Relaxed crystal structures

MoF6 (Pnma), relaxed in r2SCAN+rVV10:
{"group": "Pnma", "cell": {"a": 9.173, "b": 8.395, "c": 4.865}, "sites": [["Mo", "4c", 0.1269, 0.25, 0.085], ["F", "4c", 0.0094, 0.25, 0.7813], ["F", "4c", 0.2437, 0.25, 0.3907], ["F", "8d", 0.0126, 0.0962, 0.2421], ["F", "8d", 0.2411, 0.0959, 0.9299]]}

KLi2BO3 (Pnma), relaxed in r2SCAN+rVV10:
{"group": "Pnma", "cell": {"a": 7.856, "b": 6.338, "c": 6.428}, "sites": [["K", "4c", 0.0041, 0.25, 0.1039], ["Li", "8d", 0.1399, 0.04, 0.535], ["B", "4c", 0.3436, 0.25, 0.8309], ["O", "4c", 0.4618, 0.25, 0.9936], ["O", "8d", 0.2137, 0.5582, 0.2595]]}

RbLi2BO3 (Pnma), relaxed in r2SCAN+rVV10:
{"group": "Pnma", "cell": {"a": 8.033, "b": 6.366, "c": 6.509}, "sites": [["Rb", "4c", 0.0047, 0.25, 0.0948], ["Li", "8d", 0.1375, 0.0404, 0.5453], ["B", "4c", 0.3334, 0.25, 0.8425], ["O", "4c", 0.4624, 0.25, 0.9872], ["O", "8d", 0.2296, 0.5591, 0.281]]}

CsIOF4 (Pnma), relaxed in r2SCAN+rVV10:
{"group": "Pnma", "cell": {"a": 5.958, "b": 5.984, "c": 15.221}, "sites": [["Cs", "4c", 0.2033, 0.25, 0.1003], ["I", "4c", 0.2331, 0.25, 0.8376], ["O", "4c", 0.4784, 0.25, 0.6045], ["F", "8d", 0.1057, 0.013, 0.7587], ["F", "8d", 0.1541, 0.5163, 0.4182]]}
